Relaxed structures from a DFT study of these cases:
- isopropoxodimethylaluminium adsorbed on a full inhibitor layer of acetylacetone (enol) (bound by Hacac + OH* → C5H7O2* + H2O; 3.6 per nm²) on amorphous Al2O3 with 7.2 OH per nm²
- the reaction O-H* + AlMe2(OiPr) → O-AlMe(OiPr)* + CH4 (AlMe2(OiPr) = isopropoxodimethylaluminium) at a full inhibitor layer of acetylacetone (enol) (bound by Hacac + OH* → C5H7O2* + H2O; 3.6 per nm²) on amorphous Al2O3 with 7.2 OH per nm²
- the reaction O-H* + AlMe2(OiPr) → O-AlMe2* + iPrOH (AlMe2(OiPr) = isopropoxodimethylaluminium) at a full inhibitor layer of acetylacetone (enol) (bound by Hacac + OH* → C5H7O2* + H2O; 3.6 per nm²) on amorphous Al2O3 with 7.2 OH per nm²
- the reaction [C5H7O2]* + AlMe2(OiPr) → Me* + [C5H7O2]AlMe(OiPr)* (AlMe2(OiPr) = isopropoxodimethylaluminium) at a full inhibitor layer of acetylacetone (enol) (bound by Hacac + OH* → C5H7O2* + H2O; 3.6 per nm²) on amorphous Al2O3 with 7.2 OH per nm²
- isopropoxodimethylaluminium adsorbed on a full inhibitor layer of acetylacetone (enol) (bound by Hacac + OH* → C5H7O2* + H2O; 3.6 per nm²), less one molecule per cell, on amorphous Al2O3 with 7.2 OH per nm²
- the reaction O-H* + AlMe2(OiPr) → O-AlMe2* + iPrOH (AlMe2(OiPr) = isopropoxodimethylaluminium) at a full inhibitor layer of acetylacetone (enol) (bound by Hacac + OH* → C5H7O2* + H2O; 3.6 per nm²), less one molecule per cell, on amorphous Al2O3 with 7.2 OH per nm²
- the reaction O-H* + AlMe2(OiPr) → O-AlMe(OiPr)* + CH4 (AlMe2(OiPr) = isopropoxodimethylaluminium) at a full inhibitor layer of acetylacetone (enol) (bound by Hacac + OH* → C5H7O2* + H2O; 3.6 per nm²), less one molecule per cell, on amorphous Al2O3 with 7.2 OH per nm²
- the reaction [C5H7O2]* + AlMe2(OiPr) → Me* + [C5H7O2]AlMe(OiPr)* (AlMe2(OiPr) = isopropoxodimethylaluminium) at a full inhibitor layer of acetylacetone (enol) (bound by Hacac + OH* → C5H7O2* + H2O; 3.6 per nm²), less one molecule per cell, on amorphous Al2O3 with 7.2 OH per nm²

They can include metastable forms and reference structures, such as a clean host or a free molecule. Learned potentials proposed many of the starting structures, and made any amorphous part.

A slab (Al37C20H45O65), relaxed in r2SCAN+rVV10 with the first 52 atoms held:
167
Lattice="10.3634 0 0 -0.0736 10.699 0 0 0 30" pbc="T T F"
H 0.559 4.656 6
H 9.607 0.713 6.199
H 5.632 10.403 6.731
O 0.467 5.129 6.829
O 9.748 10.666 6.761
H 9.216 6.821 7.071
O 5.081 10.394 7.52
H 5.85 3.325 7.611
H 1.074 0.032 7.696
O 8.667 6.339 7.703
O 9.895 2.857 7.856
O 7.309 9.059 7.923
O 7.394 1.112 8.008
O 5.21 2.731 8.013
O 2.407 3.369 8.13
Al 9.449 4.684 8.081
Al 1.776 5.05 8.104
O 2.843 6.349 8.106
Al 8.641 10.293 8.097
O 1.708 0.529 8.281
Al 1.059 2.227 8.485
Al 5.694 1.061 8.626
O 7.882 4.029 8.639
O 9.609 8.793 8.656
Al 8.473 2.212 8.85
Al 5.698 9.097 8.78
Al 8.071 7.672 8.858
O 3.776 9.044 9.201
Al 3.864 3.176 9.336
O 0.419 4.942 9.326
O 9.387 0.712 9.424
Al 3.141 7.388 9.432
O 4.031 1.361 9.509
O 6.329 7.542 9.528
Al 2.936 10.63 9.5
O 5.972 10.427 9.972
Al 6.879 4.149 10.114
O 0.801 2.328 10.245
O 5.134 4.168 10.174
Al 10.305 8.272 10.16
O 1.593 7.613 10.329
O 9.011 7.104 10.36
O 7.605 2.534 10.503
O 2.728 4.054 10.619
Al 0.226 0.58 10.739
O 4.096 6.629 10.674
Al 0.954 4.024 10.781
O 1.936 10.629 10.955
O 7.274 5.504 11.122
Al 5.875 6.843 11.183
O 9.971 9.604 11.252
Al 4.009 4.947 11.604
Al 5.901 10.114 11.638
Al 8.886 5.949 11.723
O 10.03 4.577 11.925
Al 8.033 1.826 12.083
Al 2.003 7.267 12.069
O 9.721 1.273 12.215
O 6.429 8.445 12.195
O 4.402 10.492 12.507
O 6.848 0.612 12.558
O 2.491 5.651 12.556
O 5.226 5.985 12.615
O 0.266 7.4 12.622
O 4.555 3.526 12.712
Al 2.556 10.403 12.686
Al 10.103 9.109 12.896
O 2.72 8.546 13.064
O 7.731 3.164 13.181
O 2.37 1.369 13.385
O 8.623 5.921 13.599
O 0.839 10.236 13.576
Al 6.058 3.303 13.719
Al 0.321 1.206 13.76
Al 3.548 2.562 13.812
Al 9.588 4.308 13.791
Al 7.125 8.455 13.879
Al 5.427 0.218 14.012
O 0.38 2.963 14.033
O 8.884 8.541 14.028
Al 2.305 5.324 14.284
Al 5.167 6.119 14.318
Al 10.018 6.993 14.394
O 5.126 1.89 14.475
H 1.228 3.246 14.482
O 0.591 5.488 14.538
O 6.742 9.979 14.711
O 2.746 3.748 14.793
O 6.041 4.658 14.833
O 6.533 7.117 14.83
O 3.516 6.561 14.871
Al 2.898 8.319 14.926
O 4.043 9.879 14.939
O 9.324 1.047 15.015
O 1.005 8.078 15.134
Al 7.565 5.557 15.326
O 8.715 4.116 15.435
H 0.625 8.838 15.601
Al 7.998 10.648 15.81
H 4.198 9.85 15.898
Al 9.038 2.535 16.146
O 9.071 6.664 16.074
O 7.467 1.58 16.348
O 0.473 2.4 16.645
O 3.104 8.501 16.732
O 9.445 9.852 16.739
H 2.985 3.126 16.881
H 6.818 1.749 17.034
H 1.007 5.609 16.969
O 6.779 5.668 17.049
H 3.361 7.67 17.136
H 1.127 7.331 17.215
H 2.831 1.443 17.328
C 9.507 6.475 17.293
O 6.887 9.889 17.256
C 0.603 6.44 17.558
C 2.593 2.46 17.657
C 1.117 2.625 17.72
H 1.36 9.486 17.772
O 8.691 2.989 18.007
C 9.601 9.837 18.016
C 7.278 5.951 18.169
H 5.504 2.888 18.309
C 8.633 6.263 18.346
C 7.214 9.749 18.469
C 0.641 9.791 18.534
H 5.074 1.201 18.588
H 3.058 2.668 18.617
H 0.795 6.261 18.614
H 0.978 0.098 18.877
C 0.494 2.986 18.92
H 5.192 9.228 18.924
C 8.538 9.854 18.916
H 6.705 1.764 18.975
C 5.647 2.042 18.988
C 9.472 3.106 19.001
H 5.534 6.615 19.157
C 6.338 5.897 19.333
H 9.04 6.275 19.347
H 5.856 4.919 19.379
H 0.719 9.123 19.394
C 6.123 9.433 19.454
H 1.102 3.13 19.801
H 8.751 9.771 19.974
H 6.401 8.583 20.077
H 5.975 10.282 20.126
H 7.952 3.972 20.23
C 8.829 3.333 20.342
H 6.823 6.125 20.281
H 8.497 2.368 20.737
Al 5.157 2.474 20.813
O 3.985 3.687 21.045
H 9.521 3.772 21.06
H 1.655 4.906 21.35
H 3.815 6.3 21.381
H 6.749 0.967 22.179
H 1.621 3.348 22.194
C 3.537 4.338 22.22
C 2.019 4.364 22.227
C 4.122 5.741 22.268
H 5.213 5.701 22.287
C 5.93 1.652 22.407
H 5.186 1.089 22.979
H 6.324 2.415 23.086
H 3.882 3.782 23.107
H 1.64 4.855 23.126
H 3.782 6.278 23.157

A slab (Al37C20H45O65), relaxed in r2SCAN+rVV10 with the first 52 atoms held:
167
Lattice="10.3634 0 0 -0.0736 10.699 0 0 0 30" pbc="T T F"
H 0.559 4.656 6
H 9.607 0.713 6.199
H 5.632 10.403 6.731
O 0.467 5.129 6.829
O 9.748 10.666 6.761
H 9.216 6.821 7.071
O 5.081 10.394 7.52
H 5.85 3.325 7.611
H 1.074 0.032 7.696
O 8.667 6.339 7.703
O 9.895 2.857 7.856
O 7.309 9.059 7.923
O 7.394 1.112 8.008
O 5.21 2.731 8.013
O 2.407 3.369 8.13
Al 9.449 4.684 8.081
Al 1.776 5.05 8.104
O 2.843 6.349 8.106
Al 8.641 10.293 8.097
O 1.708 0.529 8.281
Al 1.059 2.227 8.485
Al 5.694 1.061 8.626
O 7.882 4.029 8.639
O 9.609 8.793 8.656
Al 8.473 2.212 8.85
Al 5.698 9.097 8.78
Al 8.071 7.672 8.858
O 3.776 9.044 9.201
Al 3.864 3.176 9.336
O 0.419 4.942 9.326
O 9.387 0.712 9.424
Al 3.141 7.388 9.432
O 4.031 1.361 9.509
O 6.329 7.542 9.528
Al 2.936 10.63 9.5
O 5.972 10.427 9.972
Al 6.879 4.149 10.114
O 0.801 2.328 10.245
O 5.134 4.168 10.174
Al 10.305 8.272 10.16
O 1.593 7.613 10.329
O 9.011 7.104 10.36
O 7.605 2.534 10.503
O 2.728 4.054 10.619
Al 0.226 0.58 10.739
O 4.096 6.629 10.674
Al 0.954 4.024 10.781
O 1.936 10.629 10.955
O 7.274 5.504 11.122
Al 5.875 6.843 11.183
O 9.971 9.604 11.252
Al 4.009 4.947 11.604
Al 5.895 10.113 11.637
Al 8.886 5.95 11.722
O 10.025 4.563 11.921
Al 8.025 1.827 12.085
Al 2 7.261 12.067
O 9.716 1.272 12.219
O 6.423 8.449 12.201
O 4.389 10.495 12.496
O 6.831 0.621 12.554
O 2.496 5.648 12.552
O 5.228 5.987 12.622
O 0.261 7.393 12.606
O 4.553 3.533 12.727
Al 2.546 10.4 12.682
Al 10.099 9.099 12.894
O 2.715 8.543 13.059
O 7.731 3.157 13.198
O 2.353 1.371 13.378
O 8.609 5.913 13.587
O 0.835 10.226 13.578
Al 6.055 3.305 13.74
Al 0.304 1.185 13.767
Al 3.533 2.563 13.81
Al 9.575 4.31 13.779
Al 7.124 8.461 13.886
Al 5.405 0.218 13.998
O 8.879 8.521 14.012
O 0.327 2.937 14.1
Al 2.301 5.318 14.28
Al 5.172 6.122 14.329
Al 10.001 6.981 14.38
O 5.108 1.886 14.481
H 1.211 3.235 14.484
O 0.583 5.479 14.485
O 6.725 9.992 14.702
O 2.7 3.728 14.786
O 6.535 7.126 14.848
O 6.052 4.663 14.854
O 3.511 6.557 14.869
Al 2.894 8.314 14.919
O 4.041 9.866 14.932
O 9.301 0.997 15.033
O 0.997 8.06 15.114
O 8.745 4.128 15.449
Al 7.572 5.567 15.357
H 0.636 8.792 15.631
Al 7.939 0.046 15.857
H 4.215 9.864 15.887
Al 9.139 2.534 16.075
O 9.1 6.636 16.066
O 7.476 1.747 16.31
O 0.623 2.191 16.539
H 3.081 1.534 16.676
O 3.047 8.531 16.723
H 6.805 1.985 16.95
H 0.968 5.114 16.892
H 1.281 6.838 16.859
O 9.125 9.859 16.885
H 2.267 0.035 17.141
O 6.824 5.685 17.096
C 9.615 6.233 17.213
H 3.118 7.695 17.186
O 6.524 10.239 17.21
H 2.947 4 17.256
C 0.714 6.067 17.37
C 2.475 1.066 17.453
C 1.189 1.802 17.592
H 0.771 8.787 17.948
O 8.975 2.899 17.995
C 9.072 9.389 18.086
C 7.428 5.765 18.2
H 4.267 3.586 18.32
C 3.318 4.135 18.276
C 8.817 5.924 18.293
C 6.654 9.663 18.329
H 3.031 1.023 18.39
H 3.576 5.198 18.364
H 0.974 6.002 18.424
H 4.615 9.095 18.476
C 0.026 9.043 18.702
C 7.901 9.244 18.82
C 0.633 2.056 18.879
C 9.666 2.551 18.987
C 5.404 9.476 19.132
H 9.312 5.73 19.235
H 0.398 9.926 19.232
C 6.595 5.642 19.437
H 5.752 6.331 19.36
H 10.294 8.236 19.427
H 6.171 4.636 19.491
H 5.07 10.454 19.494
H 1.015 1.483 19.72
Al 2.139 3.603 19.757
H 7.959 8.787 19.798
H 5.547 8.821 19.99
C 9.021 2.646 20.333
H 7.167 5.851 20.34
H 8.249 1.873 20.399
H 8.533 3.616 20.424
O 1.011 4.781 20.382
H 2.023 7.224 20.6
H 3.43 1.597 20.792
H 9.735 2.521 21.145
C 2.952 2.503 21.182
H 3.237 6.068 21.165
H 9.912 6.849 21.237
C 2.285 6.545 21.417
C 1.191 5.494 21.586
H 3.742 3.058 21.703
H 2.242 2.182 21.952
C 10.232 6.126 21.994
H 9.458 5.361 22.083
H 2.431 7.134 22.327
H 1.499 4.803 22.389
H -0.044 6.646 22.952

A slab (Al36C15H32O64), relaxed in r2SCAN+rVV10 with the first 52 atoms held:
147
Lattice="10.3634 0 0 -0.0736 10.699 0 0 0 30" pbc="T T F"
H 0.559 4.656 6
H 9.607 0.713 6.199
H 5.632 10.403 6.731
O 0.467 5.129 6.829
O 9.748 10.666 6.761
H 9.216 6.821 7.071
O 5.081 10.394 7.52
H 5.85 3.325 7.611
H 1.074 0.032 7.696
O 8.667 6.339 7.703
O 9.895 2.857 7.856
O 7.309 9.059 7.923
O 7.394 1.112 8.008
O 5.21 2.731 8.013
O 2.407 3.369 8.13
Al 9.449 4.684 8.081
Al 1.776 5.05 8.104
O 2.843 6.349 8.106
Al 8.641 10.293 8.097
O 1.708 0.529 8.281
Al 1.059 2.227 8.485
Al 5.694 1.061 8.626
O 7.882 4.029 8.639
O 9.609 8.793 8.656
Al 8.473 2.212 8.85
Al 5.698 9.097 8.78
Al 8.071 7.672 8.858
O 3.776 9.044 9.201
Al 3.864 3.176 9.336
O 0.419 4.942 9.326
O 9.387 0.712 9.424
Al 3.141 7.388 9.432
O 4.031 1.361 9.509
O 6.329 7.542 9.528
Al 2.936 10.63 9.5
O 5.972 10.427 9.972
Al 6.879 4.149 10.114
O 0.801 2.328 10.245
O 5.134 4.168 10.174
Al 10.305 8.272 10.16
O 1.593 7.613 10.329
O 9.011 7.104 10.36
O 7.605 2.534 10.503
O 2.728 4.054 10.619
Al 0.226 0.58 10.739
O 4.096 6.629 10.674
Al 0.954 4.024 10.781
O 1.936 10.629 10.955
O 7.274 5.504 11.122
Al 5.875 6.843 11.183
O 9.971 9.604 11.252
Al 4.009 4.947 11.604
Al 5.901 10.114 11.639
Al 8.884 5.952 11.721
O 10.024 4.573 11.916
Al 8.028 1.83 12.083
Al 2.003 7.263 12.069
O 9.712 1.262 12.227
O 6.43 8.445 12.194
O 4.391 10.482 12.498
O 6.832 0.625 12.557
O 2.496 5.649 12.551
O 5.228 5.988 12.62
O 0.266 7.398 12.614
O 4.559 3.532 12.722
Al 2.546 10.395 12.686
Al 10.097 9.103 12.894
O 2.717 8.539 13.068
O 7.736 3.164 13.19
O 2.353 1.366 13.38
O 8.615 5.921 13.593
O 0.836 10.223 13.579
Al 6.059 3.286 13.744
Al 0.32 1.192 13.769
Al 3.529 2.566 13.802
Al 9.581 4.31 13.778
Al 7.128 8.449 13.878
Al 5.392 0.211 14.004
O 0.357 2.952 14.031
O 8.883 8.522 14.017
Al 2.305 5.319 14.278
Al 5.17 6.112 14.324
Al 10.013 6.988 14.387
O 5.087 1.879 14.47
H 1.201 3.24 14.486
O 0.589 5.484 14.497
O 6.716 9.973 14.69
O 2.732 3.743 14.795
O 6.537 7.115 14.841
O 6.047 4.654 14.852
O 3.516 6.554 14.873
Al 2.896 8.312 14.933
O 4.017 9.879 14.941
O 9.363 1.015 15.085
O 1.002 8.062 15.14
Al 7.572 5.565 15.333
O 8.743 4.144 15.445
H 0.637 8.815 15.625
Al 7.934 0.07 15.81
H 4.178 9.883 15.899
O 7.357 1.787 16.038
Al 9.062 2.547 16.107
O 9.117 6.635 16.09
O 0.524 2.535 16.605
H 6.65 1.997 16.651
O 3.08 8.494 16.74
H 3.03 2.852 16.926
H 0.994 5.169 16.851
O 9.081 9.838 16.851
H 1.284 6.897 16.978
O 6.823 5.685 17.077
H 2.773 1.133 17.179
C 9.616 6.231 17.236
H 3.282 7.653 17.154
O 6.525 10.362 17.197
C 0.719 6.073 17.407
C 2.601 2.123 17.619
C 1.127 2.346 17.705
O 8.689 2.637 17.974
H 0.722 8.781 17.966
C 9.043 9.454 18.078
C 7.411 5.749 18.189
C 8.798 5.913 18.305
C 6.641 9.808 18.328
H 0.967 5.935 18.458
H 4.624 9.176 18.492
H 3.085 2.164 18.594
C 0.006 9.153 18.699
C 7.876 9.374 18.832
C 0.454 2.329 18.936
C 9.436 2.486 18.999
C 5.38 9.657 19.122
H 0.412 10.099 19.074
H 9.265 5.737 19.263
H 6.005 4.661 19.353
C 6.547 5.608 19.405
H 5.799 6.405 19.39
H 4.99 10.65 19.363
H 10.282 8.462 19.536
H 1.017 2.181 19.847
H 7.93 8.965 19.832
H 5.529 9.097 20.044
H 8.025 1.625 20.325
C 8.724 2.465 20.318
H 7.115 5.664 20.331
H 8.132 3.376 20.42
H 9.408 2.374 21.16
